Relaxed structures: I4/mmm BaO2(001) on Pnma CaZrO3(100)

6 cells of BaO2(001) on 2 of CaZrO3(100), with [110] along [001]; the film is strained by +4.0% and −0.5% in the plane and −0.4% along its normal. The learned potential PET-MAD placed the film on the substrate, for up to three pairs of terminations. DFT then relaxed up to 6 Å on each side of the interface, with the rest of the substrate held and the rest of the film rigid, and the same atoms of each slab alone.

The interface (36 Ba, 28 Ca, 156 O and 28 Zr atoms), relaxed in r2SCAN+rVV10:
248
Lattice="5.572 0 0 0 15.9971 0 0 0 53.76" pbc="T T F"
O 3.696 0.136 7.281
O 3.696 3.867 7.275
O 3.696 8.135 7.281
O 3.696 11.866 7.275
O 0.54 2.001 7.771
O 0.54 9.999 7.771
Ca 2.909 6.001 7.954
Ca 2.909 13.999 7.954
Zr 5.404 0.099 8.193
Ca 2.717 2.005 8.231
Zr 5.404 3.903 8.19
O 5.246 6 8.234
Zr 5.404 8.098 8.193
Ca 2.717 10.004 8.231
Zr 5.404 11.901 8.19
O 5.246 13.998 8.234
O 1.7 4.42 9.257
O 1.697 7.573 9.261
O 1.7 12.419 9.257
O 1.697 15.572 9.261
O 4.57 0.414 9.957
O 4.569 3.583 9.953
O 4.57 8.413 9.957
O 4.569 11.582 9.953
O 2.192 2 10.721
Ca 0.105 6 10.68
O 2.192 9.998 10.721
Ca 0.105 13.998 10.68
Zr 2.747 0.003 10.975
Zr 2.748 3.997 10.975
Zr 2.747 8.002 10.975
Zr 2.748 11.995 10.975
O 3.389 5.998 11.17
O 3.389 13.997 11.17
Ca 5.497 2.001 11.365
Ca 5.497 9.999 11.365
O 1.116 4.466 12.165
O 1.117 7.531 12.167
O 1.116 12.465 12.165
O 1.117 15.529 12.167
O 3.882 0.454 12.731
O 3.882 3.545 12.731
O 3.882 8.453 12.731
O 3.882 11.544 12.731
O 0.597 2 13.643
Ca 2.711 5.999 13.58
O 0.597 9.998 13.643
Ca 2.711 13.998 13.58
Zr 0 0 13.882
Zr 0 3.999 13.882
Zr 0 7.999 13.882
Zr 0 11.998 13.882
O 4.975 5.999 14.12
O 4.975 13.998 14.12
Ca 2.861 2 14.184
Ca 2.861 9.998 14.184
O 1.69 4.454 15.032
O 1.69 7.544 15.032
O 1.69 12.452 15.032
O 1.69 15.543 15.032
O 4.475 0.454 15.614
O 4.475 3.545 15.614
O 4.475 8.453 15.614
O 4.475 11.544 15.614
O 2.189 2 16.526
Ca 0.075 5.999 16.462
O 2.189 9.998 16.526
Ca 0.075 13.998 16.462
Zr 2.786 0 16.764
Zr 2.786 3.999 16.764
Zr 2.786 7.999 16.764
Zr 2.786 11.998 16.764
O 3.383 5.999 17.003
O 3.383 13.998 17.003
Ca 5.497 2 17.066
Ca 5.497 9.998 17.066
O 1.096 4.454 17.915
O 1.096 7.544 17.915
O 1.096 12.452 17.915
O 1.096 15.543 17.915
O 3.882 0.454 18.496
O 3.882 3.545 18.496
O 3.882 8.453 18.496
O 3.882 11.544 18.496
Ca 2.711 5.999 19.345
Ca 2.711 13.998 19.345
O 0.597 2 19.408
O 0.597 9.998 19.408
Zr 0 0 19.647
Zr 0 3.999 19.647
Zr 0 7.999 19.647
Zr 0 11.998 19.647
Ca 2.861 2 19.949
O 4.975 5.999 19.886
Ca 2.861 9.998 19.949
O 4.975 13.998 19.886
O 1.69 4.454 20.798
O 1.69 7.544 20.798
O 1.69 12.452 20.798
O 1.69 15.543 20.798
O 4.468 0.463 21.37
O 4.47 3.535 21.378
O 4.471 8.463 21.378
O 4.468 11.535 21.37
Ca 0.124 6 22.221
Ca 0.038 13.997 22.189
O 2.18 2.009 22.306
O 2.18 9.989 22.305
Zr 2.784 0.024 22.492
Zr 2.784 11.973 22.492
Zr 2.838 4.005 22.581
Zr 2.838 7.993 22.582
O 3.347 13.998 22.702
Ca 5.486 2.03 22.848
O 3.427 5.999 22.823
Ca 5.487 9.966 22.85
O 1.111 4.434 23.672
O 1.11 7.566 23.672
O 1.042 12.494 23.662
O 1.042 15.501 23.662
O 3.83 0.456 24.207
O 3.83 11.542 24.207
O 3.961 3.544 24.303
O 3.962 8.455 24.303
Ca 2.539 13.998 24.902
O 0.557 1.935 25.145
O 0.558 10.063 25.148
Ca 2.941 5.998 25.282
Zr 5.538 12.086 25.358
Zr 5.537 15.91 25.358
Zr 0.229 3.974 25.456
Zr 0.23 8.025 25.457
Ca 2.811 1.894 25.643
Ca 2.813 10.104 25.646
O 4.723 13.998 25.575
O 5.189 5.999 25.779
O 1.995 4.113 26.396
O 1.996 7.883 26.395
O 1.57 12.429 26.485
O 1.571 15.569 26.485
O 4.242 0.485 27.075
O 4.242 11.518 27.073
O 5.103 3.533 27.529
O 5.106 8.465 27.531
Ba 3.308 13.997 27.966
O 3.502 0.893 28.277
O 3.099 5.997 28.297
O 3.498 11.094 28.267
Ba 0.282 5.997 28.374
Ba 0.61 0.513 28.763
O 0.217 3.277 28.819
Ba 2.982 3.523 28.842
Ba 2.982 8.47 28.843
O 0.218 8.716 28.823
Ba 0.611 11.479 28.76
O 5.423 13.994 29.36
O 1.294 13.994 29.602
O 3.499 5.996 29.719
O 0.456 0.752 31.438
O 0.508 5.999 31.437
O 0.454 11.246 31.438
O 3.092 3.222 31.453
O 3.093 8.776 31.453
O 3.383 13.998 31.459
Ba 0.437 13.996 32.029
Ba 0.35 3.362 32.199
Ba 3.18 5.998 32.199
Ba 0.35 8.635 32.198
Ba 3.215 0.582 32.262
Ba 3.216 11.415 32.262
O 0.4 0.667 32.925
O 3.186 3.333 32.925
O 0.4 5.999 32.925
O 3.186 8.665 32.925
O 0.4 11.332 32.925
O 3.186 13.998 32.925
O 3.188 0.667 34.826
O 0.402 3.333 34.826
O 3.188 6 34.826
O 0.402 8.666 34.826
O 3.188 11.332 34.826
O 0.402 13.998 34.826
Ba 0.402 0.668 35.571
Ba 3.188 3.334 35.571
Ba 0.402 6 35.571
Ba 3.188 8.666 35.571
Ba 0.402 11.333 35.571
Ba 3.188 13.999 35.571
O 3.186 0.667 36.317
O 0.4 3.333 36.317
O 3.186 5.999 36.317
O 0.4 8.665 36.317
O 3.186 11.332 36.317
O 0.4 13.998 36.317
O 0.402 0.667 38.218
O 3.188 3.333 38.218
O 0.402 6 38.218
O 3.188 8.666 38.218
O 0.402 11.332 38.218
O 3.188 13.998 38.218
Ba 3.188 0.668 38.963
Ba 0.402 3.334 38.963
Ba 3.188 6 38.963
Ba 0.402 8.666 38.963
Ba 3.188 11.333 38.963
Ba 0.402 13.999 38.963
O 0.4 0.667 39.709
O 3.186 3.333 39.709
O 0.4 5.999 39.709
O 3.186 8.665 39.709
O 0.4 11.332 39.709
O 3.186 13.998 39.709
O 3.188 0.667 41.61
O 0.402 3.333 41.61
O 3.188 6 41.61
O 0.402 8.666 41.61
O 3.188 11.332 41.61
O 0.402 13.998 41.61
Ba 0.391 0.664 42.346
Ba 3.177 3.33 42.346
Ba 0.391 5.996 42.346
Ba 3.177 8.662 42.346
Ba 0.391 11.329 42.346
Ba 3.177 13.995 42.346
O 3.177 0.667 43.089
O 0.391 3.334 43.089
O 3.177 6 43.089
O 0.391 8.666 43.089
O 3.177 11.332 43.089
O 0.391 13.998 43.089
O 0.395 0.662 44.965
O 3.181 3.328 44.965
O 0.395 5.994 44.965
O 3.181 8.66 44.965
O 0.395 11.326 44.965
O 3.181 13.992 44.965
Ba 3.178 0.657 45.703
Ba 0.392 3.323 45.703
Ba 3.178 5.99 45.703
Ba 0.392 8.656 45.703
Ba 3.178 11.322 45.703
Ba 0.392 13.988 45.703
O 0.39 0.658 46.46
O 3.176 3.324 46.46
O 0.39 5.99 46.46
O 3.176 8.656 46.46
O 0.39 11.323 46.46
O 3.176 13.989 46.46

The strained slab of I4/mmm BaO2(001) alone (36 Ba and 72 O atoms), relaxed in r2SCAN+rVV10:
108
Lattice="5.572 0 0 0 15.9971 0 0 0 32" pbc="T T F"
O 3.19 0.666 6.795
O 0.404 3.333 6.795
O 3.189 5.999 6.795
O 0.402 8.665 6.795
O 3.19 11.331 6.795
O 0.405 13.997 6.795
Ba 0.406 0.666 7.567
Ba 3.192 3.333 7.567
Ba 0.407 5.999 7.567
Ba 3.193 8.665 7.567
Ba 0.406 11.331 7.567
Ba 3.191 13.997 7.567
O 3.19 0.667 8.285
O 0.404 3.333 8.285
O 3.189 6 8.285
O 0.402 8.666 8.285
O 3.19 11.332 8.285
O 0.406 13.998 8.285
O 0.401 0.67 10.18
O 3.187 3.336 10.181
O 0.401 6.002 10.18
O 3.186 8.668 10.18
O 0.402 11.335 10.18
O 3.189 14.001 10.18
Ba 3.193 0.669 10.917
Ba 0.407 3.336 10.917
Ba 3.193 6.002 10.917
Ba 0.407 8.668 10.917
Ba 3.193 11.334 10.917
Ba 0.407 14 10.917
O 0.409 0.67 11.657
O 3.195 3.336 11.657
O 0.409 6.003 11.657
O 3.195 8.669 11.657
O 0.409 11.335 11.657
O 3.195 14.001 11.657
O 3.196 0.671 13.558
O 0.411 3.337 13.558
O 3.196 6.003 13.558
O 0.411 8.669 13.558
O 3.196 11.335 13.558
O 0.411 14.002 13.558
Ba 0.41 0.671 14.304
Ba 3.196 3.338 14.304
Ba 0.41 6.004 14.304
Ba 3.196 8.67 14.304
Ba 0.41 11.336 14.304
Ba 3.196 14.002 14.304
O 3.195 0.67 15.049
O 0.409 3.336 15.049
O 3.195 6.003 15.049
O 0.409 8.669 15.049
O 3.195 11.335 15.049
O 0.409 14.001 15.049
O 0.411 0.671 16.95
O 3.196 3.337 16.95
O 0.411 6.003 16.95
O 3.196 8.669 16.95
O 0.411 11.335 16.95
O 3.196 14.002 16.95
Ba 3.196 0.671 17.696
Ba 0.41 3.338 17.696
Ba 3.196 6.004 17.696
Ba 0.41 8.67 17.696
Ba 3.196 11.336 17.696
Ba 0.41 14.002 17.696
O 0.409 0.67 18.441
O 3.195 3.336 18.441
O 0.409 6.003 18.441
O 3.195 8.669 18.441
O 0.409 11.335 18.441
O 3.195 14.001 18.441
O 3.196 0.671 20.342
O 0.411 3.337 20.342
O 3.196 6.003 20.342
O 0.411 8.669 20.342
O 3.196 11.335 20.342
O 0.411 14.002 20.342
Ba 0.4 0.667 21.079
Ba 3.186 3.334 21.079
Ba 0.4 6 21.079
Ba 3.186 8.666 21.079
Ba 0.4 11.332 21.079
Ba 3.186 13.998 21.079
O 3.185 0.671 21.822
O 0.399 3.337 21.822
O 3.185 6.003 21.822
O 0.399 8.669 21.822
O 3.185 11.336 21.822
O 0.399 14.002 21.822
O 0.404 0.665 23.698
O 3.19 3.331 23.698
O 0.404 5.997 23.698
O 3.19 8.664 23.698
O 0.404 11.33 23.698
O 3.19 13.996 23.698
Ba 3.187 0.661 24.435
Ba 0.401 3.327 24.435
Ba 3.187 5.993 24.435
Ba 0.401 8.659 24.435
Ba 3.187 11.326 24.435
Ba 0.401 13.992 24.435
O 0.399 0.661 25.193
O 3.185 3.328 25.193
O 0.399 5.994 25.193
O 3.185 8.66 25.193
O 0.399 11.326 25.193
O 3.185 13.992 25.193
